Relaxed point defects in Y9LiW4O24 (P-1)

Each is one defect in a periodic cell, named by the atoms that it adds and removes. Nearby atoms may have rearranged, and its site needn't be the most stable one. Unless it was free, the lattice is the bulk crystal's, which may come from another functional.

One W vacancy (Li3O72W11Y27), relaxed in r2SCAN:
113
Lattice="-8.872 -1.0026 7.1216 -13.8101 9.4676 7.1167 -29.1956 -1.0193 7.1169" pbc="T T T"
O -9.998 0.054 3.005
O -8.037 4.195 4.142
O -13.692 1.522 4.188
O -7.008 1.51 4.198
Y -11.537 1.014 4.481
O -11.065 5.353 5.472
O -9.671 1.667 5.628
O -16.487 1.81 5.745
O -8.717 -0.698 5.937
Y -14.25 2.938 5.862
O -12.011 2.736 6.356
O -24.68 -0.501 6.537
O -17.79 -0.425 6.484
O -19.049 2.06 6.535
O -11.319 -0.232 6.569
O -13.489 4.906 6.572
O -14.862 7.396 6.672
W -17.43 2.936 6.911
W -11.332 4.356 7.002
W -23.019 0.12 7.055
W -16.143 0.14 7.149
W -9.65 0.581 7.093
W -18.761 5.507 7.321
O -14.596 1.116 7.502
O -21.465 1.064 7.598
O -22.66 3.59 7.593
O -15.824 3.58 7.622
O -17.131 6.306 7.715
O -29.627 -0.985 8.335
O -17.209 1.44 8.333
O -18.399 3.998 8.329
Y -14.793 5.602 8.344
Y -19.364 0.449 8.418
Y -26.151 0.488 8.42
O -24.043 1.398 8.358
Y -21.903 5.638 8.42
O -22.799 -1.205 8.532
Y -12.554 0.455 8.534
O -30.848 1.343 8.527
O -19.705 6.609 8.524
O -16.018 -1.136 8.606
O -25.24 4.044 8.582
Y -22.289 2.277 9.703
Y -24.714 7.478 9.715
Y -29.095 2.253 9.765
Y -15.508 2.303 9.789
Y -17.855 7.525 9.805
O -28.436 4.295 9.898
O -20.258 1.498 10.019
O -21.566 4.313 10.01
O -25.619 -0.968 10.133
O -33.885 1.416 10.102
O -27.063 1.444 10.093
O -22.54 6.964 10.078
O -32.383 -0.945 10.176
O -29.255 6.942 10.162
Li -25.335 3.998 10.609
Li -32.822 4.155 10.572
Y -23.468 -1.504 10.659
Y -21.678 8.879 10.89
Li -18.811 4.013 11.027
O -18.057 5.854 11.165
O -26.225 8.374 11.212
O -19.48 8.355 11.199
O -29.369 0.443 11.272
O -23.681 3.131 11.288
O -31.654 5.874 11.289
O -24.855 5.875 11.281
O -30.372 3.084 11.367
Y -27.205 -0.126 11.57
Y -29.609 5.107 11.574
Y -36.313 5.187 11.564
Y -34.028 -0.104 11.676
Y -22.723 5.118 11.718
O -35.824 8.62 12.737
O -33.423 3.419 12.794
O -21.322 6.608 12.769
O -29.003 8.581 12.838
O -32.223 0.739 12.929
Y -30.134 1.713 12.949
Y -36.973 1.849 12.944
Y -39.427 6.59 12.927
Y -32.54 6.958 12.908
Y -25.717 7.009 12.923
O -26.661 3.403 13.002
O -34.608 6.003 12.95
O -27.833 5.971 13.041
O -37.175 6.34 13.633
O -34.789 1.088 13.686
O -36.056 3.821 13.746
O -29.234 3.822 13.766
O -30.4 6.338 13.808
W -33.266 2.061 14.21
W -34.336 4.355 14.249
W -35.678 7.282 14.205
W -42.434 7.224 14.303
W -28.897 7.302 14.28
O -38.752 2.844 14.383
O -33.962 7.889 14.749
O -37.207 0.321 14.767
O -32.81 5.348 14.793
O -40.801 7.976 14.838
O -39.571 5.393 14.862
O -27.211 7.807 14.902
Y -37.553 4.709 15.447
O -35.372 5.701 15.504
O -42.332 6.054 15.717
O -41.133 3.404 15.801
Y -40.295 6.396 16.757
O -43.827 3.282 17.194
O -44.901 5.917 17.192
Y -43.985 7.911 17.669
O -41.889 7.34 18.333
